Relaxed surfaces of BaO (P63/mmc)

Miller indices refer to the conventional cell with roughly a = 3.8 Å, c = 6.7 Å. A slab's termination, or an adsorbate's site, needn't be the most stable one. Unless it was free, the lattice is the bulk crystal's, which may come from another functional.

A (11-22) slab (28 Ba and 28 O atoms), relaxed in r2SCAN:
56
Lattice="7.6232 0 0 0 13.1181 0 0 0 27.303" pbc="T T F"
Ba 7.201 4.187 7.94
Ba 3.36 12.196 8.009
O 1.297 0.095 8.835
O 5.144 3.137 8.767
O 0.183 6.283 8.887
O 3.973 10.107 8.962
Ba 6.584 1.017 9.541
Ba 2.783 2.255 9.495
Ba 6.061 7.828 9.642
Ba 2.225 8.584 9.679
O 0.302 3.207 10.122
O 4.099 0.071 10.182
O 3.723 6.695 10.544
O 7.494 9.741 10.63
Ba 5.317 4.484 11.07
Ba 1.443 5.454 11.097
Ba 5.196 10.946 11.187
Ba 1.426 11.904 11.164
O 3.041 3.228 11.862
O 6.68 6.627 11.997
O 6.78 13.116 11.979
O 2.802 9.816 12.117
Ba 4.451 1.11 12.795
Ba 0.667 2.156 12.771
Ba 4.291 7.695 12.916
Ba 0.447 8.712 12.962
O 5.908 3.212 13.455
O 1.98 0 13.652
O 1.98 6.559 13.652
O 5.675 9.906 13.848
Ba 3.513 4.406 14.341
Ba 7.292 5.424 14.387
Ba 3.292 10.962 14.532
Ba 7.132 12.008 14.508
O 1.158 3.302 15.186
O 4.803 0.002 15.324
O 4.903 6.491 15.306
O 0.919 9.89 15.441
Ba 2.534 1.214 16.139
Ba 6.387 2.172 16.116
Ba 2.517 7.665 16.206
Ba 6.266 8.634 16.233
O 4.089 3.377 16.673
O 0.236 6.423 16.759
O 7.484 13.047 17.121
O 3.658 9.912 17.181
Ba 1.734 4.534 17.624
Ba 5.522 5.29 17.661
Ba 1.177 10.863 17.808
Ba 4.999 12.101 17.762
O 7.61 3.011 18.341
O 3.777 6.835 18.416
O 6.439 9.981 18.536
O 2.662 13.023 18.468
Ba 0.599 0.922 19.294
Ba 4.382 8.931 19.363

A (20-21) slab (28 Ba and 28 O atoms), relaxed in r2SCAN:
56
Lattice="7.5737 0 0 1.8934 13.6326 0 0 0 26.9412" pbc="T T F"
Ba 1.896 5.001 8.204
Ba 5.678 4.976 8.173
O 9.44 13.562 8.489
O 3.791 3.223 8.651
O 7.554 3.241 8.899
Ba 1.815 1.39 9.268
Ba 5.74 1.385 9.302
O 3.793 6.178 9.431
O 7.573 6.22 9.461
Ba 5.684 11.332 9.707
Ba 1.894 11.542 9.761
O 3.923 9.663 10.423
O 7.443 9.665 10.46
Ba 1.895 7.866 10.743
Ba 5.678 7.749 10.789
O 3.921 12.803 11.014
O 7.452 12.806 11.06
Ba 3.784 4.247 11.294
Ba 7.576 4.292 11.341
O 1.88 2.362 11.819
O 5.691 2.36 11.916
Ba 3.777 0.519 12.502
Ba 7.58 0.566 12.497
O 1.93 5.635 12.58
O 5.646 5.594 12.703
Ba 3.811 10.664 12.897
Ba 7.552 10.658 12.902
O 1.89 8.853 13.344
O 5.684 8.835 13.598
Ba 3.763 7.023 14.044
Ba 7.595 7.029 14.04
O 1.927 12.094 14.239
Ba 1.904 3.536 14.44
Ba 5.674 3.489 14.444
O 5.644 12.053 14.362
O 7.563 1.695 15.026
O 3.801 1.693 15.122
Ba 3.79 13.441 15.647
Ba 7.572 13.396 15.6
O 3.653 4.885 15.927
O 7.696 4.882 15.882
Ba 5.679 9.821 16.198
Ba 1.896 9.939 16.152
O 3.65 8.025 16.518
O 7.704 8.022 16.481
Ba 5.68 6.146 17.18
Ba 1.889 6.356 17.234
O 3.78 11.51 17.51
O 7.574 11.467 17.48
Ba 7.514 2.67 17.639
Ba 3.865 2.665 17.673
O 5.7 0.814 18.043
O 1.889 0.832 18.29
O 5.707 4.125 18.452
Ba 5.678 12.686 18.737
Ba 1.896 12.711 18.768

A (10-11) slab (20 Ba and 20 O atoms), relaxed in r2SCAN:
40
Lattice="7.5737 0 0 1.8934 7.3844 0 0 0 30.4917" pbc="T T F"
O 1.914 7.218 8.474
Ba 5.691 4.764 9.142
Ba 1.924 4.98 9.228
O 3.922 2.99 9.395
Ba 1.79 1.188 9.519
Ba 5.714 1.034 9.57
O 7.437 2.94 9.629
O 3.948 5.877 10.751
O 7.473 5.873 10.835
Ba 3.808 3.438 12.08
O 1.884 1.499 12.23
Ba 7.557 3.475 12.163
O 5.677 1.46 12.347
Ba 5.664 6.907 12.509
Ba 1.905 6.955 12.505
O 1.943 4.494 13.742
O 5.637 4.458 13.837
Ba 1.904 2.015 15.003
Ba 5.673 1.987 15.02
O 7.589 0.066 15.169
O 3.771 0.036 15.323
Ba 3.776 5.471 15.488
Ba 7.581 5.499 15.472
O 7.617 3.028 16.654
O 3.737 2.992 16.75
Ba 3.775 0.532 17.987
Ba 7.59 0.579 17.983
O 7.577 6.027 18.145
Ba 5.697 4.011 18.329
O 3.796 5.988 18.262
Ba 1.873 4.048 18.412
O 1.733 1.609 19.741
O 5.781 1.614 19.656
O 5.817 4.546 20.862
Ba 7.54 6.452 20.922
Ba 3.891 6.299 20.973
O 1.759 4.497 21.096
Ba 3.757 2.506 21.264
Ba 7.563 2.722 21.35
O 3.767 0.269 22.017

A (11-20) slab (14 Ba and 14 O atoms), relaxed in r2SCAN:
28
Lattice="6.559 0 0 0 6.6161 0 0 0 27.1606" pbc="T T F"
Ba 5.11 1.654 7.875
Ba 1.449 4.962 7.875
O 3.28 0 8.233
O 3.28 3.308 8.233
O 0 0 9.555
O 0 3.308 9.555
Ba 2.06 1.654 9.825
Ba 4.499 4.962 9.825
Ba 5.398 1.654 11.674
Ba 1.161 4.962 11.674
O 3.28 0 11.768
O 3.28 3.308 11.768
O 0 0 13.58
Ba 2.17 1.654 13.58
O 0 3.308 13.58
Ba 4.389 4.962 13.58
O 3.28 0 15.392
O 3.28 3.308 15.392
Ba 5.398 1.654 15.486
Ba 1.161 4.962 15.486
Ba 2.06 1.654 17.336
Ba 4.499 4.962 17.336
O 0 0 17.606
O 0 3.308 17.606
O 3.28 0 18.927
O 3.28 3.308 18.927
Ba 5.11 1.654 19.286
Ba 1.449 4.962 19.286

A (21-30) slab (18 Ba and 18 O atoms), relaxed in r2SCAN with the first 12 atoms held:
36
Lattice="6.6161 0 0 0 10.0191 0 0 0 26.5427" pbc="T T F"
Ba 4.962 0 11.619
O 0 7.872 12.032
O 3.308 7.872 12.032
Ba 1.654 5.725 12.445
Ba 4.962 3.578 12.858
O 0 1.431 13.271
O 3.308 1.431 13.271
Ba 1.654 9.303 13.685
Ba 4.962 7.156 14.098
O 0 5.01 14.511
O 3.308 5.01 14.511
Ba 1.654 2.863 14.924
Ba 4.962 9.039 8.007
Ba 1.654 5.448 8.635
O 0 7.278 8.635
O 3.308 7.278 8.635
Ba 4.962 2.737 9.123
O 3.462 0.773 9.549
O 6.463 0.773 9.549
Ba 1.654 8.817 9.945
Ba 4.962 6.383 10.441
O 0.013 4.233 10.591
O 3.295 4.233 10.591
Ba 1.654 2.181 11.052
Ba 4.962 0.682 15.491
O 3.321 8.649 15.952
O 6.603 8.649 15.952
Ba 1.654 6.499 16.102
Ba 4.962 4.064 16.598
O 0.154 2.089 16.994
O 3.154 2.089 16.994
Ba 1.654 0.125 17.42
O 0 5.604 17.908
O 3.308 5.604 17.908
Ba 4.962 7.433 17.907
Ba 1.654 3.843 18.535
